Relaxed structures: P21/m ZrTe3(001) on R-3c AlF3(11-20)

3 cells of ZrTe3(001) on 2 of AlF3(11-20), with [1-10] along [2-201]; the film is strained by +0.9% and −2.9% in the plane and +0.8% along its normal. The learned potential PET-MAD placed the film on the substrate, for up to three pairs of terminations. DFT then relaxed up to 6 Å on each side of the interface, with the rest of the substrate held and the rest of the film rigid, and the same atoms of each slab alone.

The strained slab of P21/m ZrTe3(001) alone (36 Te and 12 Zr atoms), relaxed in r2SCAN+rVV10:
48
Lattice="0.3954 6.9142 0 -9.9938 0 0 0 0 30.24" pbc="T T F"
Te -8.218 0.591 6.622
Te -3.392 0.558 6.632
Te -6.591 2.863 6.632
Te -1.423 2.896 6.623
Te -4.623 5.2 6.623
Te 0.204 5.168 6.632
Zr -5.806 0.574 8.333
Zr -9.005 2.879 8.333
Zr -2.211 5.183 8.333
Te -0.811 0.572 9.477
Te -4.011 2.877 9.477
Te -7.21 5.181 9.476
Te -7.406 1.727 10.564
Te -0.611 4.031 10.564
Te -3.81 6.336 10.564
Zr -2.408 1.722 11.706
Zr -5.607 4.027 11.706
Zr -8.807 6.332 11.706
Te 0.043 1.707 13.378
Te -4.838 1.776 13.449
Te -3.157 4.012 13.378
Te -8.038 4.08 13.449
Te -6.356 6.316 13.378
Te -1.244 6.385 13.449
Te -7.433 1.759 16.775
Te -2.288 1.812 16.848
Te -5.488 4.117 16.848
Te -0.638 4.064 16.775
Te -8.687 6.421 16.848
Te -3.838 6.368 16.775
Zr -9.841 1.802 18.522
Zr -3.046 4.107 18.522
Zr -6.245 6.412 18.522
Te -4.848 1.802 19.683
Te -8.047 4.107 19.683
Te -1.253 6.412 19.683
Te -8.238 0.656 20.732
Te -1.444 2.961 20.732
Te -4.643 5.265 20.732
Zr -3.245 0.649 21.903
Zr -6.445 2.954 21.903
Zr -9.644 5.259 21.903
Te -0.807 0.64 23.566
Te -5.668 0.681 23.614
Te -4.007 2.945 23.566
Te -8.867 2.986 23.614
Te -7.206 5.25 23.566
Te -2.073 5.291 23.614
